Relaxed point defects in BeCdGe2As4 (I-4)

Each is one defect in a periodic cell, named by the atoms that it adds and removes. Nearby atoms may have rearranged, and its site needn't be the most stable one. Unless it was free, the lattice is the bulk crystal's, which may come from another functional.

Be in place of one As atom (As23Be7Cd6Ge12, charge +1), loosely relaxed in r2SCAN:
48
Lattice="2.8302 -8.4907 -5.6013 2.8302 8.4907 -5.6013 8.4907 -2.8302 5.6013" pbc="T T T"
Ge 8.483 -0.014 -8.375
Cd 5.74 -2.866 -8.299
As 7.36 -4.359 -6.873
As 4.086 -1.421 -6.899
As 9.775 -1.428 -6.888
As 7.206 1.42 -6.885
As 4.048 4.223 -6.912
Be 2.851 -8.447 -5.578
Ge 5.695 -5.687 -5.63
Be 2.844 -2.843 -5.596
Be 8.535 -2.837 -5.581
Ge 5.63 -0.005 -5.635
Ge 11.29 0.01 -5.588
Ge 5.557 5.637 -5.599
As 4.198 1.525 -4.382
As 7.099 -7.24 -4.299
As 4.274 -4.134 -4.341
As 9.964 -4.107 -4.345
As 7.031 -1.548 -4.316
As 12.729 -1.517 -4.314
As 9.865 1.61 -4.297
As 7.037 4.127 -4.345
As 4.213 7.218 -4.286
Cd 8.472 -0.011 -2.851
Ge 5.714 2.667 -2.914
Cd 2.839 -5.642 -2.804
Cd 8.548 -5.648 -2.839
Ge 5.657 -2.861 -2.798
Ge 11.316 -2.804 -2.816
Cd 2.813 0.009 -2.818
Be 7.116 1.96 -1.387
As 10.026 -7.07 -1.269
As 6.946 -4.281 -1.323
As 4.307 -1.487 -1.308
As 9.994 -1.391 -1.275
As 1.29 1.419 -1.294
As 10.091 4.321 -1.285
Be 5.636 -5.621 -0.003
Ge 8.486 -2.876 -0.029
Be 11.279 0.013 0.006
Ge 8.59 2.83 -0.024
Be 5.371 -0.409 0.287
As 7.15 -1.255 1.245
As 9.915 -4.401 1.274
As 9.967 1.306 1.343
Ge 8.481 -5.622 2.808
Cd 5.671 -2.817 2.76
Ge 8.509 0.043 2.819

Be in place of one As atom (As23Be7Cd6Ge12, charge -1), loosely relaxed in r2SCAN:
48
Lattice="2.8302 -8.4907 -5.6013 2.8302 8.4907 -5.6013 8.4907 -2.8302 5.6013" pbc="T T T"
Cd 5.717 -2.845 -8.391
As 7.354 -4.325 -6.909
As 4.091 -1.423 -6.901
As 9.767 -1.424 -6.882
As 7.246 1.421 -6.91
As 4.081 4.236 -6.9
Ge 5.729 -5.693 -5.678
Be 2.869 -8.466 -5.584
Be 2.836 -2.875 -5.613
Be 8.517 -2.83 -5.566
Ge 5.653 -0.007 -5.629
Be 8.51 2.831 -5.57
Ge 11.238 0.016 -5.533
As 7.224 -7.254 -4.475
As 4.293 -4.171 -4.367
As 4.267 1.592 -4.377
As 7.079 4.167 -4.387
As 9.959 -4.076 -4.324
As 7.078 -1.524 -4.274
As 12.726 -1.523 -4.309
As 4.287 7.238 -4.308
As 9.749 1.496 -4.14
Cd 8.533 -5.669 -2.864
Cd 2.87 -0.002 -2.879
Ge 5.864 2.705 -2.908
Ge 5.756 -8.456 -2.833
Cd 2.841 -5.652 -2.793
Ge 5.662 -2.884 -2.821
Ge 11.298 -2.778 -2.79
Ge 11.277 2.834 -2.776
Cd 8.499 5.624 -2.767
Cd 7.981 0.096 -2.378
As 10.007 -7.102 -1.273
As 6.963 -4.306 -1.316
As 4.406 -1.423 -1.35
As 9.967 -1.353 -1.282
As 1.307 1.386 -1.328
As 10.079 4.273 -1.232
Be 6.668 1.772 -1.063
Be 5.854 -0.084 -0.182
Ge 2.822 -2.805 -0.063
Ge 8.437 2.801 -0.101
Ge 8.511 -2.877 -0.007
Be 11.281 0.016 0.018
As 9.903 -4.447 1.279
As 7.087 -1.343 1.282
As 9.895 1.309 1.306
Ge 8.486 -0.015 2.794

Be in place of one As atom (As23Be7Cd6Ge12, charge -3), loosely relaxed in r2SCAN:
48
Lattice="2.8302 -8.4907 -5.6013 2.8302 8.4907 -5.6013 8.4907 -2.8302 5.6013" pbc="T T T"
Cd 5.614 -2.587 -8.541
Cd 5.695 2.815 -8.316
As 7.203 -4.011 -7.08
As 9.713 -1.379 -6.867
As 4.01 -1.409 -6.849
As 7.146 1.334 -6.782
As 4.072 4.227 -6.844
Ge 5.874 -5.657 -5.86
Be 2.885 -8.465 -5.565
Be 2.848 -2.99 -5.62
Be 8.456 -2.785 -5.587
Ge 5.656 5.675 -5.582
Ge 5.532 0.024 -5.51
Ge 11.229 -0.041 -5.512
Be 8.417 2.762 -5.505
As 4.342 -4.312 -4.408
As 9.914 -4.033 -4.31
As 7.027 -1.531 -4.261
As 12.744 -1.537 -4.264
As 7.049 4.119 -4.287
As 4.44 7.394 -4.298
As 4.149 1.627 -4.246
As 9.727 1.414 -4.095
Cd 8.486 -5.76 -2.946
Ge 5.663 -2.988 -2.862
Ge 5.921 -8.142 -2.788
Ge 11.259 -2.766 -2.765
Cd 2.799 -0.068 -2.826
Ge 5.687 2.828 -2.732
Ge 11.239 2.786 -2.738
Cd 8.446 5.651 -2.705
Cd 7.863 0.056 -2.275
As 4.402 -1.543 -1.394
As 9.965 -7.144 -1.297
As 6.926 -4.434 -1.322
As 9.928 -1.367 -1.287
As 1.287 1.417 -1.331
As 10.054 4.266 -1.201
Be 6.583 1.702 -1.044
Be 6.014 -0.354 -0.357
Ge 8.33 2.81 -0.107
Ge 8.549 -2.998 -0.029
Be 11.228 0.012 0.061
As 4.937 1.398 0.513
As 9.926 -4.569 1.292
As 7.123 -1.472 1.256
As 9.837 1.372 1.29
Ge 8.47 -0.026 2.756

Be in place of one Ge atom (As24Be7Cd6Ge11, charge -2), loosely relaxed in r2SCAN:
48
Lattice="2.8302 -8.4907 -5.6013 2.8302 8.4907 -5.6013 8.4907 -2.8302 5.6013" pbc="T T T"
Be 5.67 0.002 -11.165
Cd 5.583 -2.781 -8.324
Ge 8.464 0.046 -8.339
Cd 5.74 2.768 -8.323
As 7.221 -4.239 -6.901
As 9.77 -1.432 -6.891
As 4.113 4.233 -6.888
As 7.159 1.309 -6.753
As 4.171 -1.317 -6.747
Ge 5.656 -5.653 -5.61
Be 2.873 -2.812 -5.623
Be 5.664 -0.004 -5.595
Ge 11.322 -0.018 -5.592
Be 2.857 2.797 -5.554
Be 8.463 2.812 -5.636
Be 8.462 -2.813 -5.548
As 6.96 -1.508 -4.458
As 4.353 1.489 -4.464
As 7.063 -7.226 -4.32
As 4.234 -4.128 -4.295
As 9.916 -4.103 -4.309
As 12.74 -1.559 -4.274
As 9.899 1.55 -4.32
As 7.071 4.103 -4.32
As 4.249 7.209 -4.275
Cd 8.432 -0.086 -2.894
Cd 2.886 0.07 -2.892
Ge 5.596 2.8 -2.852
Cd 8.484 -5.666 -2.809
Ge 5.702 -2.794 -2.848
Ge 11.327 2.826 -2.794
Ge 11.358 -2.885 -2.736
As 10.047 -7.074 -1.281
As 6.92 -4.245 -1.303
As 4.383 -1.401 -1.326
As 10.043 -1.391 -1.315
As 1.286 1.388 -1.302
As 6.931 1.403 -1.341
As 10.054 4.247 -1.278
Ge 2.83 -2.814 -0.003
Ge 8.496 -2.83 -0.031
Be 5.659 0.008 -0.015
Ge 8.469 2.818 -0.01
As 9.91 -4.385 1.275
As 7.078 -1.281 1.273
As 9.913 1.283 1.29
Cd 5.663 -2.841 2.794
Ge 8.49 -0.003 2.808

Cd in place of one As atom (As23Be6Cd7Ge12, charge +1), loosely relaxed in r2SCAN:
48
Lattice="2.8302 -8.4907 -5.6013 2.8302 8.4907 -5.6013 8.4907 -2.8302 5.6013" pbc="T T T"
Ge 8.48 0.003 -8.375
Cd 5.786 -2.803 -8.25
As 7.378 -4.338 -6.878
As 4.081 -1.39 -6.909
As 9.787 -1.401 -6.896
As 7.2 1.437 -6.893
As 4.034 4.206 -6.914
Ge 5.688 -5.643 -5.659
Be 2.873 -8.427 -5.595
Be 2.842 -2.815 -5.611
Be 8.541 -2.829 -5.587
Ge 5.607 0.025 -5.64
Ge 5.547 5.582 -5.576
As 4.26 -4.117 -4.354
As 7.004 -1.561 -4.358
As 4.185 1.566 -4.402
As 7.077 -7.21 -4.32
As 9.991 -4.051 -4.329
As 12.747 -1.501 -4.332
As 9.903 1.624 -4.325
As 7.052 4.079 -4.307
As 4.237 7.227 -4.301
Cd 8.545 -0.078 -2.975
Cd 8.56 -5.623 -2.87
Ge 5.691 2.635 -2.865
Cd 2.837 -5.628 -2.81
Ge 5.65 -2.864 -2.809
Ge 11.33 -2.755 -2.81
Cd 2.831 0.019 -2.844
As 10.044 -7.039 -1.298
As 6.94 -4.285 -1.334
As 4.257 -1.536 -1.323
As 9.998 -1.367 -1.274
As 1.304 1.432 -1.317
As 10.115 4.358 -1.313
Cd 6.894 1.224 -0.935
Ge 8.481 -2.868 -0.06
Ge 8.495 -8.457 -0.011
Be 5.638 -5.632 -0.012
Be 11.244 0.054 0.018
Ge 8.639 2.894 0.027
Be 5.266 -0.432 0.263
As 7.152 -1.186 1.194
As 9.907 -4.382 1.264
As 10.047 1.369 1.394
Cd 5.656 -2.796 2.745
Ge 8.493 -5.612 2.808
Ge 8.551 0.091 2.805

Cd in place of one As atom (As23Be6Cd7Ge12, charge -1), relaxed in r2SCAN:
48
Lattice="2.8302 -8.4907 -5.6013 2.8302 8.4907 -5.6013 8.4907 -2.8302 5.6013" pbc="T T T"
Cd 5.747 -2.836 -8.3
Ge 8.473 0.068 -8.343
As 7.374 -4.332 -6.895
As 4.066 -1.405 -6.903
As 4.009 4.24 -6.898
As 9.726 -1.375 -6.839
As 7.163 1.451 -6.841
Ge 5.731 -5.656 -5.625
Be 2.826 -2.83 -5.59
Be 8.51 -2.833 -5.556
Ge 5.564 0.041 -5.611
Ge 11.269 0.06 -5.566
Be 2.875 -8.4 -5.527
As 4.154 1.634 -4.404
As 7.016 4.226 -4.397
As 7.117 -7.25 -4.317
As 4.275 -4.118 -4.332
As 9.981 -4.064 -4.326
As 6.995 -1.543 -4.333
As 12.703 -1.48 -4.28
As 9.836 1.657 -4.273
As 4.231 7.263 -4.266
Ge 5.779 2.728 -2.993
Cd 8.533 -5.618 -2.857
Cd 8.427 0 -2.859
Cd 2.82 -5.606 -2.773
Ge 5.626 -2.814 -2.775
Ge 11.275 -2.756 -2.769
Cd 2.824 0.074 -2.838
Cd 8.412 5.577 -2.673
As 10.019 -7.05 -1.276
As 6.926 -4.261 -1.321
As 4.308 -1.39 -1.308
As 1.296 1.441 -1.257
As 9.945 -1.353 -1.247
As 10.13 4.349 -1.192
Cd 6.675 1.366 -0.997
Ge 2.724 -2.783 -0.067
Be 5.607 -5.572 0.005
Ge 8.441 -2.846 0.023
Be 11.213 0.05 0.011
Ge 8.591 2.836 -0.017
Be 5.52 -0.297 0.192
As 9.903 -4.378 1.287
As 7.056 -1.391 1.421
As 9.958 1.305 1.399
Ge 8.463 -5.579 2.842
Ge 8.49 0.008 2.834

Cd in place of one Ge atom (As24Be6Cd7Ge11, charge -2), relaxed in r2SCAN:
48
Lattice="2.8302 -8.4907 -5.6013 2.8302 8.4907 -5.6013 8.4907 -2.8302 5.6013" pbc="T T T"
Be 5.653 0.001 -11.156
Cd 5.604 -2.823 -8.421
As 7.194 -4.195 -6.888
As 3.975 -1.523 -6.94
As 9.739 -1.446 -6.888
As 7.358 1.508 -6.923
As 4.124 4.247 -6.884
Ge 5.654 -5.649 -5.621
Be 8.476 -2.87 -5.555
Ge 11.292 -0.055 -5.587
Cd 5.651 -0.005 -5.63
Be 2.82 2.885 -5.553
As 7.114 -7.22 -4.381
As 9.877 -4.125 -4.353
As 4.246 -4.099 -4.332
As 7.146 -1.662 -4.266
As 12.713 -1.581 -4.267
As 9.912 1.528 -4.288
As 4.16 1.672 -4.285
As 7.073 4.101 -4.32
As 4.272 7.232 -4.284
Ge 5.71 -8.422 -2.793
Cd 2.882 -5.678 -2.791
Cd 8.482 -5.674 -2.811
Ge 5.724 -2.87 -2.796
Ge 11.277 -2.901 -2.786
Cd 8.493 -0.068 -2.799
Cd 2.848 0.036 -2.816
Ge 5.585 2.867 -2.808
Cd 8.486 5.653 -2.802
As 6.93 1.432 -1.355
As 9.996 -7.123 -1.278
As 4.416 -1.419 -1.327
As 10.098 -1.394 -1.267
As 1.254 1.395 -1.273
As 10.053 4.246 -1.279
As 6.978 -4.261 -1.245
Be 11.272 -5.7 -0.033
Be 5.724 -5.643 0.014
Ge 2.848 -2.806 -0.003
Ge 8.527 -2.808 -0.014
Be 5.696 0.01 -0.043
Ge 8.455 2.83 -0.02
As 9.914 -4.386 1.288
As 7.077 -1.283 1.275
As 9.86 1.282 1.252
Ge 8.505 -5.662 2.814
Ge 8.481 -0.006 2.809

Cd in place of one Ge atom (As24Be6Cd7Ge11, charge -1, atomic moments summing to 0.6 μB), relaxed in r2SCAN:
48
Lattice="2.8302 -8.4907 -5.6013 2.8302 8.4907 -5.6013 8.4907 -2.8302 5.6013" pbc="T T T"
Be 5.659 0 -11.161
Cd 5.606 -2.797 -8.402
Cd 5.704 2.806 -8.377
As 7.188 -4.195 -6.889
As 3.947 -1.504 -6.906
As 9.732 -1.438 -6.893
As 7.375 1.495 -6.913
As 4.122 4.245 -6.878
Ge 5.658 -5.653 -5.626
Be 8.473 -2.861 -5.581
Ge 11.292 -0.053 -5.598
Cd 5.664 -0.002 -5.644
Be 2.817 2.889 -5.569
As 7.124 -7.217 -4.388
As 9.86 -4.132 -4.36
As 4.246 -4.117 -4.324
As 12.72 -1.576 -4.275
As 9.917 1.523 -4.287
As 4.149 1.656 -4.278
As 7.072 4.107 -4.318
As 4.269 7.232 -4.286
As 7.163 -1.659 -4.246
Ge 5.716 -8.42 -2.822
Cd 8.48 -5.677 -2.805
Ge 5.717 -2.873 -2.8
Ge 11.275 -2.901 -2.825
Cd 8.499 -0.05 -2.786
Cd 2.845 0.029 -2.799
Ge 5.586 2.873 -2.822
Cd 8.491 5.657 -2.801
As 9.996 -7.126 -1.281
As 4.416 -1.422 -1.316
As 10.107 -1.417 -1.261
As 1.253 1.398 -1.269
As 6.923 1.434 -1.348
As 10.054 4.253 -1.275
As 6.979 -4.265 -1.244
Be 11.26 -5.717 -0.03
Be 5.724 -5.638 0.012
Ge 2.846 -2.809 -0.005
Ge 8.523 -2.819 -0.012
Be 5.699 0.004 -0.045
Ge 8.456 2.835 -0.036
As 9.918 -4.389 1.298
As 7.082 -1.285 1.274
As 9.864 1.302 1.271
Ge 8.503 -5.66 2.811
Ge 8.485 -0.008 2.805

Ge in place of one Be atom (As24Be5Cd6Ge13, charge +2), relaxed in r2SCAN:
48
Lattice="2.8302 -8.4907 -5.6013 2.8302 8.4907 -5.6013 8.4907 -2.8302 5.6013" pbc="T T T"
Cd 5.584 -2.889 -8.353
As 7.238 -4.225 -6.892
As 4.103 -1.42 -6.867
As 9.754 -1.417 -6.89
As 7.221 1.428 -6.854
As 4.089 4.239 -6.883
Ge 5.7 -5.62 -5.573
Be 2.838 -2.84 -5.592
Be 8.483 -2.81 -5.582
Ge 5.659 -0.001 -5.594
Be 2.826 2.819 -5.593
As 7.083 -7.216 -4.328
As 4.258 -4.095 -4.317
As 9.902 -4.099 -4.327
As 7.066 -1.555 -4.315
As 9.898 1.543 -4.319
As 4.253 1.566 -4.324
As 7.071 4.086 -4.322
As 12.671 -1.451 -4.202
As 4.31 7.109 -4.203
Cd 2.893 -0.091 -2.886
Ge 5.685 -8.428 -2.761
Cd 8.494 -5.661 -2.809
Ge 11.287 -2.875 -2.756
Ge 5.675 -2.833 -2.788
Cd 8.49 -0.018 -2.809
Ge 5.657 2.827 -2.789
Cd 2.906 -5.608 -2.746
As 1.399 1.459 -1.418
As 9.932 4.189 -1.415
As 10.054 -7.067 -1.293
As 6.938 -4.266 -1.298
As 4.399 -1.417 -1.29
As 10.044 -1.408 -1.288
As 6.925 1.39 -1.308
Ge 8.459 -8.454 -0.049
Be 5.678 -5.65 0.019
Ge 2.866 -2.867 -0.047
Ge 8.483 -2.839 -0.034
Ge 0.003 0 -0.002
Be 5.659 -0.003 -0.001
Ge 8.436 2.793 0.019
As 9.894 -4.397 1.243
As 7.085 -1.281 1.246
As 9.892 1.266 1.265
Cd 5.599 -2.755 2.721
Ge 8.529 -5.69 2.762
Ge 8.446 0.016 2.771

Ge in place of one Be atom (As24Be5Cd6Ge13, charge +1, atomic moments summing to 0.6 μB), relaxed in r2SCAN:
48
Lattice="2.8302 -8.4907 -5.6013 2.8302 8.4907 -5.6013 8.4907 -2.8302 5.6013" pbc="T T T"
Ge 5.693 0.011 -11.134
Cd 5.597 -2.873 -8.375
As 7.25 -4.213 -6.905
As 4.105 -1.413 -6.878
As 9.774 -1.393 -6.868
As 7.217 1.428 -6.888
As 4.097 4.235 -6.884
Ge 5.705 -5.616 -5.593
Be 2.842 -2.835 -5.6
Be 8.5 -2.803 -5.591
Ge 5.668 0.009 -5.605
Be 2.835 2.82 -5.594
Ge 5.741 5.559 -5.609
As 7.07 -7.232 -4.332
As 4.255 -4.098 -4.328
As 9.901 -4.1 -4.324
As 7.072 -1.555 -4.323
As 4.254 1.556 -4.32
As 9.831 1.599 -4.306
As 7.138 4.032 -4.314
As 12.601 -1.426 -4.235
As 4.382 7.045 -4.233
Cd 2.883 -0.096 -2.87
Ge 5.68 -8.469 -2.767
Cd 8.495 -5.68 -2.821
Cd 2.866 -5.63 -2.785
Ge 11.281 -2.851 -2.756
Ge 5.674 -2.833 -2.799
Cd 8.479 -0.011 -2.798
Ge 5.672 2.822 -2.795
As 1.39 1.483 -1.431
As 9.959 4.21 -1.4
As 10.046 -7.065 -1.277
As 6.944 -4.264 -1.311
As 4.394 -1.442 -1.285
As 10.035 -1.406 -1.278
As 6.913 1.39 -1.289
Ge 8.417 -8.399 0.009
Be 5.68 -5.657 -0.016
Ge 8.477 -2.836 -0.022
Be 5.646 -0.012 -0.001
Ge 8.45 2.81 0.006
As 9.889 -4.408 1.248
As 7.069 -1.274 1.255
As 9.891 1.27 1.258
Cd 5.597 -2.759 2.743
Ge 8.509 -5.688 2.774
Ge 8.441 0.033 2.772

Ge in place of one Cd atom (As24Be6Cd5Ge13, charge +2), relaxed in r2SCAN:
48
Lattice="2.8302 -8.4907 -5.6013 2.8302 8.4907 -5.6013 8.4907 -2.8302 5.6013" pbc="T T T"
Cd 5.661 -2.842 -8.409
As 7.143 1.463 -6.978
As 4.167 4.182 -6.988
As 7.198 -4.232 -6.869
As 4.096 -1.468 -6.873
As 9.752 -1.393 -6.872
Be 2.894 -8.482 -5.576
Ge 5.663 -5.71 -5.611
Be 8.484 -2.823 -5.589
Ge 5.579 0.001 -5.607
Be 2.845 2.788 -5.619
As 9.972 -4.062 -4.353
As 7.014 -1.572 -4.357
As 7.115 -7.197 -4.327
As 9.866 1.544 -4.35
As 4.226 1.555 -4.302
As 7.07 4.101 -4.29
As 4.263 7.173 -4.335
As 4.198 -4.175 -4.24
As 12.787 -1.504 -4.247
Ge 5.685 -8.483 -2.858
Ge 2.83 -5.67 -2.817
Cd 8.525 -5.607 -2.835
Cd 2.817 -0.023 -2.807
Cd 8.456 -0.031 -2.833
Ge 5.642 2.823 -2.774
Cd 8.505 5.659 -2.78
Ge 5.646 -2.82 -2.744
Ge 11.323 -2.84 -2.732
As 10.066 -7.053 -1.329
As 6.952 -4.245 -1.3
As 4.395 -1.377 -1.277
As 10.026 -1.401 -1.298
As 1.278 1.404 -1.301
As 6.946 1.406 -1.298
As 10.083 4.227 -1.266
Ge 8.497 -8.427 -0.032
Be 11.272 -5.692 0.033
Be 5.635 -5.608 -0.018
Ge 2.892 -2.839 -0.015
Ge 8.476 -2.815 -0.003
Be 5.697 0.007 0.016
Ge 8.505 2.814 -0.018
As 9.894 -4.378 1.263
As 7.081 -1.277 1.299
As 9.934 1.274 1.255
Ge 8.475 -5.652 2.743
Ge 8.518 -0.002 2.787
